Relaxed surfaces of BaSrO4 (C2/m)

Miller indices refer to the conventional cell with roughly a = 6.5 Å, b = 5.1 Å, c = 5.8 Å, beta = 92.8°. A slab's termination, or an adsorbate's site, needn't be the most stable one. Unless it was free, the lattice is the bulk crystal's, which may come from another functional.

A (100) slab (5 Ba, 20 O and 5 Sr atoms), relaxed in r2SCAN:
30
Lattice="5.1993 0 0 0 5.6244 0 0 0 30.4606" pbc="T T F"
O 2.6 0.159 7.947
O 0 2.655 8.003
Ba 0 5.374 8.566
Sr 2.6 2.516 8.852
O 2.6 5.047 9.249
O 0 2.526 9.489
O 0 0.046 11.272
O 2.6 2.5 11.262
Ba 2.6 5.262 11.923
Sr 0 2.431 11.974
O 0 4.869 12.525
O 2.6 2.388 12.728
O 0 2.375 14.493
O 2.6 5.527 14.603
Sr 2.6 2.319 15.23
Ba 0 5.131 15.23
O 2.6 4.736 15.858
O 0 2.263 15.967
O 2.6 2.25 17.732
O 0 5.394 17.936
Sr 0 2.207 18.486
Ba 2.6 5.001 18.538
O 2.6 2.139 19.199
O 0 4.593 19.189
O 0 2.113 20.972
O 2.6 5.216 21.212
Sr 2.6 2.123 21.609
Ba 0 4.889 21.895
O 0 1.984 22.458
O 2.6 4.48 22.513

A (001) slab (3 Ba, 12 O and 3 Sr atoms), relaxed in r2SCAN with the first 6 atoms held:
18
Lattice="4.1989 0 0 0.98 4.083 0 0 0 30.2527" pbc="T T F"
O 0.334 0.264 13.52
Sr 2.342 1.846 13.537
O 4.349 3.429 13.554
O 2.757 2.173 15.963
Ba 4.849 3.823 16.348
O 1.762 1.389 16.732
Sr 2.545 2.007 7.93
O 0.539 0.425 7.992
O 4.549 3.586 7.986
O 2.911 2.295 10.282
Ba 5.029 3.965 10.714
O 1.948 1.536 11.112
O 0.145 0.114 19.094
O 4.159 3.279 19.089
Sr 2.164 1.706 19.167
O 1.577 1.243 21.618
O 2.729 2.151 21.727
Ba 4.733 3.731 21.712

A (100) slab (7 Ba, 28 O and 7 Sr atoms), relaxed in r2SCAN with the first 10 atoms held:
42
Lattice="5.1993 0 0 0 5.6244 0 0 0 37.0508" pbc="T T F"
O 2.6 4.724 15.849
O 0 2.275 15.97
O 2.6 2.241 17.785
O 0 5.416 17.907
Sr 0 2.196 18.525
Ba 2.6 5.008 18.525
O 0 4.6 19.144
O 2.6 2.151 19.266
O 0 2.117 21.08
O 2.6 5.293 21.202
O 2.6 0.151 7.946
O 0 2.637 8.008
Ba 0 5.362 8.561
Sr 2.6 2.502 8.859
O 2.6 5.036 9.247
O 0 2.509 9.494
O 0 0.043 11.266
O 2.6 2.492 11.27
Ba 2.6 5.255 11.919
Sr 0 2.424 11.98
O 0 4.866 12.518
O 2.6 2.379 12.738
O 0 2.371 14.495
O 2.6 5.524 14.6
Ba 0 5.123 15.217
Sr 2.6 2.307 15.251
Sr 2.6 2.085 21.8
Ba 0 4.893 21.834
O 2.6 4.492 22.451
O 0 2.021 22.555
O 2.6 2.013 24.313
O 0 5.15 24.533
Sr 0 1.968 25.07
Ba 2.6 4.762 25.132
O 2.6 1.9 25.78
O 0 4.349 25.785
O 0 1.883 27.557
O 2.6 4.98 27.804
Sr 2.6 1.89 28.192
Ba 0 4.654 28.49
O 0 1.754 29.043
O 2.6 4.241 29.105
